Relaxed crystal structures

YCrNbO6 (P4/nmm), relaxed in r2SCAN+U:
{"group": "P4/nmm", "origin": 2, "cell": {"a": 3.769, "c": 15.315}, "sites": [["Y", "2c", 0.25, 0.25, 0.245], ["Cr", "2c", 0.25, 0.25, 0.8804], ["Nb", "2c", 0.25, 0.25, 0.6012], ["O", "2c", 0.25, 0.25, 0.4886], ["O", "2c", 0.25, 0.25, 0.9842], ["O", "4f", 0.75, 0.25, 0.1633], ["O", "4f", 0.75, 0.25, 0.3468]]}

YCrNbO6 (Pna21), relaxed in r2SCAN+U:
{"group": "Pna2_1", "cell": {"a": 10.946, "b": 5.165, "c": 7.298}, "sites": [["Y", "4a", 0.0453, 0.5431, 0.25], ["Cr", "4a", 0.1273, 0.0445, 0.9902], ["Nb", "4a", 0.1548, 0.0471, 0.4994], ["O", "4a", 0.9748, 0.2313, 0.0426], ["O", "4a", 0.9733, 0.24, 0.4583], ["O", "4a", 0.2051, 0.3686, 0.0671], ["O", "4a", 0.2107, 0.3831, 0.4369], ["O", "4a", 0.1455, 0.9364, 0.2454], ["O", "4a", 0.1166, 0.1677, 0.7593]]}

YCrNbO6 (Pna21), relaxed in r2SCAN+U:
{"group": "Pna2_1", "cell": {"a": 5.13, "b": 5.521, "c": 14.493}, "sites": [["Y", "4a", 0.7582, 0.9889, 0], ["Nb", "4a", 0.3274, 0.06, 0.1769], ["Cr", "4a", 0.6782, 0.4162, 0.8395], ["O", "4a", 0.4233, 0.8372, 0.0886], ["O", "4a", 0.0459, 0.1879, 0.0956], ["O", "4a", 0.1253, 0.8726, 0.2625], ["O", "4a", 0.5988, 0.65, 0.9129], ["O", "4a", 0.9641, 0.3077, 0.9113], ["O", "4a", 0.8523, 0.6218, 0.7459]]}

YCrNbO6 (P2/c), relaxed in r2SCAN+U:
{"group": "P2/c", "cell": {"a": 14.348, "b": 5.541, "c": 5.215, "beta": 92.08}, "sites": [["Cr", "2e", 0, 0.2569, 0.75], ["Cr", "2f", 0.5, 0.1468, 0.25], ["Y", "4g", 0.166, 0.2433, 0.2645], ["Nb", "4g", 0.3426, 0.3113, 0.712], ["O", "4g", 0.0788, 0.0867, 0.9273], ["O", "4g", 0.0796, 0.4179, 0.5823], ["O", "4g", 0.2539, 0.0881, 0.6066], ["O", "4g", 0.2592, 0.4379, 0.9798], ["O", "4g", 0.4277, 0.1185, 0.9151], ["O", "4g", 0.4107, 0.3746, 0.3967]]}

YCrNbO6 (Pc), relaxed in r2SCAN+U:
{"group": "Pc", "cell": {"a": 28.95, "b": 5.437, "c": 5.161, "beta": 94.01}, "sites": [["Y", "2a", 0, 0.242, 0.25], ["Y", "2a", 0.1779, 0.2414, 0.2257], ["Y", "2a", 0.3557, 0.2413, 0.2021], ["Y", "2a", 0.5335, 0.2411, 0.1788], ["Nb", "2a", 0.0891, 0.2942, 0.738], ["Nb", "2a", 0.2669, 0.2942, 0.714], ["Nb", "2a", 0.4448, 0.2941, 0.6906], ["Nb", "2a", 0.6225, 0.3078, 0.6437], ["Cr", "2a", 0.703, 0.1437, 0.2019], ["Cr", "2a", 0.773, 0.3621, 0.7346], ["Cr", "2a", 0.844, 0.1392, 0.2651], ["Cr", "2a", 0.9176, 0.3393, 0.8123], ["O", "2a", 0.0452, 0.0792, 0.5867], ["O", "2a", 0.048, 0.4391, 0.9811], ["O", "2a", 0.133, 0.0785, 0.8887], ["O", "2a", 0.1309, 0.4399, 0.4977], ["O", "2a", 0.2233, 0.0788, 0.5625], ["O", "2a", 0.2255, 0.4397, 0.9553], ["O", "2a", 0.3109, 0.0788, 0.8649], ["O", "2a", 0.3087, 0.44, 0.4739], ["O", "2a", 0.4011, 0.0789, 0.539], ["O", "2a", 0.4033, 0.4398, 0.9317], ["O", "2a", 0.4886, 0.0783, 0.8423], ["O", "2a", 0.4866, 0.4404, 0.4509], ["O", "2a", 0.5777, 0.0849, 0.5297], ["O", "2a", 0.581, 0.4385, 0.9031], ["O", "2a", 0.6646, 0.1158, 0.8635], ["O", "2a", 0.6564, 0.3704, 0.3315], ["O", "2a", 0.7345, 0.1169, 0.5498], ["O", "2a", 0.7385, 0.3858, 0.0518], ["O", "2a", 0.8103, 0.1201, 0.9205], ["O", "2a", 0.8065, 0.3814, 0.4143], ["O", "2a", 0.8773, 0.1263, 0.6115], ["O", "2a", 0.8855, 0.3672, 0.1216], ["O", "2a", 0.9567, 0.1083, 0.8908], ["O", "2a", 0.9547, 0.4331, 0.5259]]}

YCrNbO6 (P2/c), relaxed in r2SCAN+U:
{"group": "P2/c", "cell": {"a": 28.774, "b": 5.476, "c": 5.191, "beta": 92.83}, "sites": [["Cr", "2e", 0, 0.2571, 0.75], ["Cr", "2f", 0.5, 0.3631, 0.75], ["Cr", "4g", 0.4303, 0.1423, 0.2266], ["Y", "4g", 0.0834, 0.2448, 0.2703], ["Y", "4g", 0.2612, 0.2404, 0.2251], ["Nb", "4g", 0.1722, 0.2948, 0.7467], ["Nb", "4g", 0.35, 0.3097, 0.6795], ["O", "4g", 0.0394, 0.0854, 0.9297], ["O", "4g", 0.0399, 0.4193, 0.5844], ["O", "4g", 0.1283, 0.0799, 0.6021], ["O", "4g", 0.1305, 0.4397, 0.9922], ["O", "4g", 0.216, 0.0805, 0.8934], ["O", "4g", 0.2139, 0.439, 0.5013], ["O", "4g", 0.3051, 0.0871, 0.5719], ["O", "4g", 0.3082, 0.4382, 0.9438], ["O", "4g", 0.3919, 0.1167, 0.8923], ["O", "4g", 0.3836, 0.3695, 0.363], ["O", "4g", 0.462, 0.1184, 0.5709], ["O", "4g", 0.4659, 0.3845, 0.0722]]}

YCrNbO6 (P21/c), relaxed in r2SCAN+U:
{"group": "P2_1/c", "cell": {"a": 5.121, "b": 14.543, "c": 5.518, "beta": 89.76}, "sites": [["Y", "4e", 0.7547, -0.0001, 0.2389], ["Nb", "4e", 0.3282, 0.1717, 0.3204], ["Cr", "4e", 0.8235, 0.165, 0.6783], ["O", "4e", 0.4104, 0.0845, 0.0933], ["O", "4e", 0.9126, 0.0899, 0.9072], ["O", "4e", 0.0376, 0.0922, 0.4487], ["O", "4e", 0.538, 0.0937, 0.5701], ["O", "4e", 0.1272, 0.2592, 0.1399], ["O", "4e", 0.6403, 0.2561, 0.8892]]}

YCrNbO6 (Pc), relaxed in r2SCAN+U:
{"group": "Pc", "cell": {"a": 5.054, "b": 30.835, "c": 5.336, "beta": 92.8}, "sites": [["Y", "2a", 0.7498, 0.0433, -0.0004], ["Y", "2a", 0.25, 0.1349, -0.0005], ["Y", "2a", 0.2509, 0.2214, 0.4991], ["Y", "2a", 0.75, 0.3093, 0.5], ["Nb", "2a", 0.25, 0.0498, 0.4998], ["Nb", "2a", 0.7501, 0.1284, 0.5001], ["Nb", "2a", 0.7497, 0.2283, -0.0015], ["Nb", "2a", 0.2491, 0.3091, -0.0092], ["Cr", "2a", 0.6388, 0.4005, 0.3], ["Cr", "2a", 0.1642, 0.3947, 0.5767], ["Cr", "2a", 0.6161, 0.4661, 0.7929], ["Cr", "2a", 0.1213, 0.4661, 0.0794], ["O", "2a", 0.0002, 0.014, 0.3381], ["O", "2a", 0.4991, 0.014, 0.6616], ["O", "2a", 0.4516, 0.0774, 0.2526], ["O", "2a", 0.047, 0.0776, 0.7459], ["O", "2a", 0.5472, 0.1006, 0.7463], ["O", "2a", 0.9515, 0.1008, 0.2524], ["O", "2a", 0.0003, 0.1643, 0.6603], ["O", "2a", 0.5001, 0.164, 0.3382], ["O", "2a", 0.5032, 0.1918, 0.8378], ["O", "2a", 0.0006, 0.1926, 0.1595], ["O", "2a", 0.9546, 0.2561, 0.7517], ["O", "2a", 0.5542, 0.255, 0.2526], ["O", "2a", 0.0533, 0.2798, 0.2386], ["O", "2a", 0.4561, 0.2776, 0.7616], ["O", "2a", 0.5026, 0.3457, 1.128], ["O", "2a", 0.033, 0.3458, 0.7983], ["O", "2a", -0.0474, 0.3667, 0.3386], ["O", "2a", 0.4641, 0.3662, 0.5639], ["O", "2a", 0.298, 0.4291, 0.3185], ["O", "2a", 0.7924, 0.4297, 0.5635], ["O", "2a", 0.788, 0.4333, 1.0574], ["O", "2a", 0.2861, 0.4325, 0.8238], ["O", "2a", 0.4495, 0.4981, 1.052], ["O", "2a", -0.0483, 0.4983, 0.8212]]}

YCrNbO6 (Pc), relaxed in r2SCAN+U:
{"group": "Pc", "cell": {"a": 29.267, "b": 5.412, "c": 5.23, "beta": 93.84}, "sites": [["Y", "2a", 0, 0.2425, 0.25], ["Y", "2a", 0.1751, 0.2415, 0.2216], ["Y", "2a", 0.3503, 0.2414, 0.1932], ["Y", "2a", 0.5255, 0.2403, 0.1646], ["Nb", "2a", 0.0875, 0.2942, 0.7357], ["Nb", "2a", 0.2627, 0.2945, 0.7074], ["Nb", "2a", 0.4379, 0.2946, 0.679], ["Nb", "2a", 0.6127, 0.3133, 0.6202], ["Cr", "2a", 0.6927, 0.1365, 0.1755], ["Cr", "2a", 0.7679, 0.3699, 0.4673], ["Cr", "2a", 0.8373, 0.1291, -0.0091], ["Cr", "2a", 0.9189, 0.3336, 0.816], ["O", "2a", 0.0443, 0.0779, 0.5852], ["O", "2a", 0.0464, 0.4407, 0.9753], ["O", "2a", 0.1306, 0.0777, 0.8852], ["O", "2a", 0.1287, 0.4404, 0.4971], ["O", "2a", 0.2195, 0.0778, 0.558], ["O", "2a", 0.2215, 0.4406, 0.9461], ["O", "2a", 0.3058, 0.0778, 0.8569], ["O", "2a", 0.3038, 0.4405, 0.4685], ["O", "2a", 0.3947, 0.078, 0.5298], ["O", "2a", 0.3967, 0.4406, 0.9177], ["O", "2a", 0.481, 0.0774, 0.8289], ["O", "2a", 0.4791, 0.4408, 0.4402], ["O", "2a", 0.5693, 0.0822, 0.5139], ["O", "2a", 0.5714, 0.4383, 0.8835], ["O", "2a", 0.6566, 0.1323, 0.829], ["O", "2a", 0.645, 0.3579, 0.3061], ["O", "2a", 0.7248, 0.1028, 0.5029], ["O", "2a", 0.7317, 0.3988, 0.1462], ["O", "2a", 0.7981, 0.3617, 0.8206], ["O", "2a", 0.8072, 0.1385, 0.3156], ["O", "2a", 0.8732, 0.1166, 0.6967], ["O", "2a", 0.8833, 0.3719, 0.083], ["O", "2a", 0.9578, 0.1083, 0.8955], ["O", "2a", 0.9535, 0.429, 0.5183]]}

YCrNbO6 (Pmn21), relaxed in r2SCAN+U:
{"group": "Pmn2_1", "cell": {"a": 7.323, "b": 10.831, "c": 5.187}, "sites": [["Y", "2a", 0, 0.8119, 0.543], ["Y", "2a", 0, 0.2788, 0.9519], ["Cr", "4b", 0.7461, 0.8971, 0.0404], ["Nb", "4b", 0.758, 0.6139, 0.9535], ["O", "4b", 0.7945, 0.7275, 0.2344], ["O", "4b", 0.7086, 0.778, 0.7565], ["O", "4b", 0.8087, 0.965, 0.3719], ["O", "4b", 0.6792, 0.5414, 0.6074], ["O", "2a", 0, 0.8933, 0.9457], ["O", "2a", 0, 0.3945, 0.563], ["O", "2a", 0, 0.127, 0.6612], ["O", "2a", 0, 0.633, 0.7998]]}
